Relaxed crystal structures

GeSi2As3 (C2/m), relaxed in r2SCAN+D4:
{"group": "C2/m", "cell": {"a": 16.23, "b": 3.703, "c": 9.664, "beta": 105.54}, "sites": [["Ge", "4i", 0.0681, 0, 0.0925], ["Si", "4i", 0.2625, 0, 0.706], ["Si", "4i", 0.3678, 0, 0.5825], ["As", "4i", 0.0396, 0, 0.3318], ["As", "4i", 0.3334, 0, 0.328], ["As", "4i", 0.3433, 0, 0.9498]]}

Th2GeI2 (R-3m), relaxed in r2SCAN+D4:
{"group": "R-3m", "cell": {"a": 4.322, "c": 32.684}, "sites": [["Th", "6c", 0, 0, 0.3807], ["Ge", "3a", 0, 0, 0], ["I", "6c", 0, 0, 0.2198]]}

AuGeTe (P-3m1), relaxed in r2SCAN+D4:
{"group": "P-3m1", "cell": {"a": 3.863, "c": 13.036}, "sites": [["Au", "2d", "1/3", "2/3", 0.0607], ["Ge", "2d", "1/3", "2/3", 0.2479], ["Te", "2d", "1/3", "2/3", 0.6338]]}

Th2GeI2 (R-3m), relaxed in rVV10:
{"group": "R-3m", "cell": {"a": 4.365, "c": 32.334}, "sites": [["Th", "6c", 0, 0, 0.3818], ["Ge", "3a", 0, 0, 0], ["I", "6c", 0, 0, 0.2171]]}
